Relaxed structures from a DFT study of C on O's site next to Cl on O's site in ZrO2 (P21/c); at a 3-fold site of O

They can include metastable forms, forms that only their symmetry keeps from distorting, and reference structures, such as a clean host or a free molecule. Many lattices were held, and may come from another functional. Learned potentials proposed many of the starting structures, and made any amorphous part.

A supercell with the defect (1 C, 1 Cl, 46 O and 24 Zr atoms, charge +3), relaxed in r2SCAN:
72
Lattice="-6.0151 5.2249 5.2704 -6.0151 -5.2249 5.2704 3.43 0 10.5114" pbc="T T T"
O -3.537 0.835 3.451
Zr -1.804 -0.235 3.723
Zr -4.669 -2.85 4.185
Zr -4.679 2.398 4.166
O -2.944 -1.768 4.443
O -1.098 1.192 5.173
O -5.827 -1.286 5.392
O -0.629 -1.346 5.368
O -5.757 3.964 5.382
O -4.041 -3.35 6.163
O -3.986 1.795 6.155
Zr -2.258 -2.363 6.4
Zr -2.251 2.868 6.415
Zr -5.125 0.206 6.67
Zr 0.085 0.192 6.763
O -3.338 -0.752 7.054
O -6.684 -3.776 7.821
O -6.703 1.318 7.769
O -1.499 1.345 7.77
O -1.037 -1.308 8.014
O -6.251 3.87 8.021
O -5.937 -1.122 8.225
O 0.832 0.894 8.634
O -4.35 -4.387 8.775
O -9.532 0.814 8.76
Zr -2.513 -0.164 8.928
Zr 2.549 -0.221 8.965
Cl -3.598 2.906 9.008
Zr -7.804 -0.264 9.086
C -5.096 -0.182 9.082
Zr -5.631 -2.917 9.5
Zr -5.901 2.226 9.479
O -8.933 -1.84 9.705
O -4.216 -1.145 9.702
O -1.932 1.221 10.421
O -7.356 1.243 10.528
O -1.625 -1.31 10.582
O -6.696 -1.385 10.708
O -4.805 1.747 11.247
O -4.725 -3.472 11.274
O 0.336 1.715 11.293
Zr -3.007 -2.438 11.726
Zr -3.019 2.751 11.685
Zr -5.923 0.162 12.008
Zr -0.834 0.172 12.044
Zr -11.121 0.223 12.063
O -9.283 -0.629 12.171
O -4.21 4.32 12.236
O 0.892 -0.875 12.306
O -4.232 -0.916 12.365
O -2.358 -3.903 13.031
O -2.41 1.322 13.028
O -7.51 1.404 13.077
O -1.906 -1.365 13.281
O -7.038 -1.296 13.277
O -1.903 3.85 13.26
O -5.208 0.886 13.921
Zr -8.508 -0.01 14.183
Zr -3.507 -0.219 14.258
Zr -6.41 -2.821 14.652
Zr -6.345 2.408 14.698
O -4.719 -1.73 14.961
O -4.666 3.518 14.964
O -2.843 1.282 15.636
O -2.845 -3.983 15.655
O -7.963 1.32 15.683
O -7.601 -1.252 15.891
O -5.63 1.719 16.597
Zr -3.989 -2.469 16.804
Zr -3.896 2.847 16.875
Zr -6.777 0.183 17.326
O -5.005 -0.911 17.65

A supercell with the defect (1 C, 1 Cl, 46 O and 24 Zr atoms, charge +3), relaxed in HSE06:
72
Lattice="-6.0151 5.2249 5.2704 -6.0151 -5.2249 5.2704 3.43 0 10.5114" pbc="T T T"
O -3.514 0.866 3.421
Zr -1.805 -0.242 3.722
Zr -4.662 -2.853 4.189
Zr -4.671 2.396 4.17
O -2.966 -1.731 4.472
O -1.074 1.188 5.161
O -0.635 -1.353 5.371
O -5.841 -1.29 5.403
O -5.77 3.963 5.389
O -4.02 -3.378 6.133
O -3.964 1.769 6.142
Zr -2.251 -2.359 6.394
Zr -2.253 2.877 6.418
Zr -5.122 0.206 6.674
Zr 0.091 0.193 6.761
O -3.356 -0.785 7.09
O -6.664 -3.762 7.809
O -6.696 1.321 7.756
O -1.5 1.341 7.767
O -1.04 -1.308 8.018
O -6.264 3.872 8.024
O -5.936 -1.098 8.242
O 0.844 0.914 8.606
O -9.513 0.839 8.731
O -4.333 -4.354 8.752
Zr -2.511 -0.172 8.929
Zr 2.544 -0.224 8.962
Cl -3.6 2.928 9.039
Zr -7.806 -0.261 9.087
C -5.122 -0.168 9.076
Zr -5.623 -2.913 9.5
Zr -5.895 2.201 9.471
O -8.952 -1.809 9.736
O -4.237 -1.098 9.709
O -1.922 1.222 10.414
O -7.356 1.25 10.521
O -1.643 -1.316 10.586
O -6.703 -1.384 10.709
O -4.798 1.726 11.233
O -4.709 -3.479 11.252
O 0.354 1.68 11.258
Zr -3.003 -2.445 11.737
Zr -3.019 2.748 11.688
Zr -5.911 0.159 12.005
Zr -0.83 0.173 12.046
Zr -11.12 0.232 12.065
O -9.299 -0.648 12.201
O 0.872 -0.905 12.33
O -4.219 4.304 12.252
O -4.239 -0.941 12.385
O -2.344 -3.909 13.024
O -2.398 1.316 13.019
O -7.497 1.398 13.07
O -1.916 -1.365 13.29
O -7.047 -1.295 13.28
O -1.915 3.847 13.27
O -5.189 0.903 13.896
Zr -8.506 -0.002 14.176
Zr -3.509 -0.222 14.258
Zr -6.414 -2.827 14.648
Zr -6.337 2.399 14.695
O -4.739 -1.71 14.977
O -4.681 3.538 14.982
O -2.834 -3.981 15.643
O -2.822 1.279 15.628
O -7.946 1.318 15.677
O -7.605 -1.257 15.903
O -5.61 1.689 16.567
Zr -4 -2.475 16.787
Zr -3.899 2.851 16.871
Zr -6.767 0.18 17.325
O -5.012 -0.938 17.671

A supercell with the defect (1 C, 1 Cl, 46 O and 24 Zr atoms, charge +3), relaxed in PBEsol:
72
Lattice="-6.0151 5.2249 5.2704 -6.0151 -5.2249 5.2704 3.43 0 10.5114" pbc="T T T"
O -3.518 0.852 3.434
Zr -1.795 -0.249 3.722
Zr -4.666 -2.859 4.189
Zr -4.673 2.394 4.164
O -2.96 -1.745 4.463
O -1.09 1.19 5.171
O -5.835 -1.286 5.392
O -0.628 -1.349 5.365
O -5.759 3.966 5.381
O -3.976 1.785 6.148
O -4.029 -3.362 6.151
Zr -2.251 -2.351 6.399
Zr -2.251 2.878 6.419
Zr -5.133 0.216 6.662
Zr 0.087 0.196 6.761
O -3.359 -0.766 7.082
O -6.675 -3.773 7.816
O -6.706 1.311 7.752
O -1.503 1.341 7.769
O -1.038 -1.31 8.015
O -6.25 3.862 8.018
O -5.934 -1.113 8.228
O 0.841 0.903 8.619
O -9.517 0.829 8.746
O -4.34 -4.373 8.767
Zr -2.508 -0.17 8.931
Zr 2.551 -0.232 8.963
Cl -3.593 2.919 9.029
Zr -7.794 -0.264 9.087
C -5.128 -0.176 9.074
Zr -5.632 -2.921 9.502
Zr -5.894 2.197 9.468
O -8.941 -1.823 9.725
O -4.243 -1.097 9.712
O -1.925 1.221 10.419
O -7.365 1.249 10.53
O -1.637 -1.313 10.583
O -6.691 -1.384 10.707
O -4.793 1.725 11.228
O -4.713 -3.478 11.264
O 0.349 1.695 11.271
Zr -2.998 -2.441 11.736
Zr -3.013 2.753 11.678
Zr -5.922 0.168 12.009
Zr -0.832 0.176 12.046
Zr -11.124 0.234 12.065
O -9.293 -0.639 12.192
O -4.219 4.305 12.248
O 0.882 -0.894 12.322
O -4.237 -0.931 12.375
O -2.351 -3.908 13.033
O -2.402 1.319 13.022
O -7.502 1.4 13.075
O -1.905 -1.366 13.286
O -7.039 -1.299 13.277
O -1.904 3.848 13.261
O -5.195 0.896 13.907
Zr -8.504 -0.014 14.182
Zr -3.503 -0.226 14.253
Zr -6.412 -2.831 14.646
Zr -6.345 2.397 14.699
O -4.73 -1.721 14.965
O -4.679 3.531 14.977
O -2.836 1.285 15.625
O -2.841 -3.984 15.651
O -7.954 1.317 15.688
O -7.599 -1.252 15.894
O -5.616 1.704 16.582
Zr -3.993 -2.467 16.794
Zr -3.891 2.855 16.872
Zr -6.772 0.187 17.326
O -5.011 -0.926 17.661

A supercell with the defect (1 C, 1 Cl, 46 O and 24 Zr atoms, charge +3), relaxed in RPBE:
72
Lattice="-6.0151 5.2249 5.2704 -6.0151 -5.2249 5.2704 3.43 0 10.5114" pbc="T T T"
O -3.554 0.803 3.48
Zr -1.797 -0.24 3.722
Zr -4.67 -2.855 4.189
Zr -4.679 2.395 4.16
O -2.924 -1.797 4.416
O -1.108 1.19 5.177
O -5.817 -1.282 5.388
O -0.613 -1.344 5.364
O -5.744 3.967 5.374
O -4.053 -3.328 6.19
O -4 1.818 6.168
Zr -2.255 -2.357 6.399
Zr -2.249 2.869 6.414
Zr -5.127 0.218 6.666
Zr 0.09 0.191 6.762
O -3.329 -0.729 7.031
O -6.694 -3.776 7.826
O -6.716 1.314 7.769
O -1.501 1.349 7.767
O -1.032 -1.311 8.011
O -6.235 3.863 8.015
O -5.931 -1.13 8.214
O 0.823 0.874 8.658
O -4.362 -4.412 8.798
O -9.547 0.79 8.784
Zr -2.514 -0.159 8.92
Zr 2.553 -0.225 8.966
Cl -3.598 2.903 8.999
Zr -7.8 -0.266 9.086
C -5.095 -0.183 9.076
Zr -5.633 -2.924 9.502
Zr -5.895 2.214 9.476
O -8.913 -1.868 9.677
O -4.211 -1.146 9.698
O -1.942 1.22 10.421
O -7.362 1.237 10.535
O -1.617 -1.307 10.579
O -6.685 -1.384 10.708
O -4.73 -3.462 11.29
O -4.803 1.748 11.254
O 0.313 1.749 11.326
Zr -3.003 -2.432 11.729
Zr -3.015 2.754 11.679
Zr -5.927 0.166 12.012
Zr -0.835 0.172 12.044
Zr -11.123 0.222 12.065
O -9.276 -0.618 12.152
O -4.2 4.331 12.218
O 0.913 -0.843 12.278
O -4.224 -0.904 12.355
O -2.367 -3.901 13.039
O -2.419 1.324 13.031
O -7.52 1.41 13.082
O -1.892 -1.368 13.279
O -7.031 -1.3 13.277
O -1.89 3.848 13.252
O -5.221 0.867 13.946
Zr -8.511 -0.015 14.188
Zr -3.502 -0.223 14.26
Zr -6.412 -2.823 14.654
Zr -6.349 2.407 14.702
O -4.703 -1.754 14.942
O -4.654 3.497 14.943
O -2.857 1.284 15.637
O -2.855 -3.987 15.664
O -7.978 1.32 15.689
O -7.594 -1.247 15.883
O -5.648 1.747 16.625
Zr -3.988 -2.465 16.808
Zr -3.893 2.851 16.874
Zr -6.778 0.186 17.326
O -4.995 -0.886 17.626
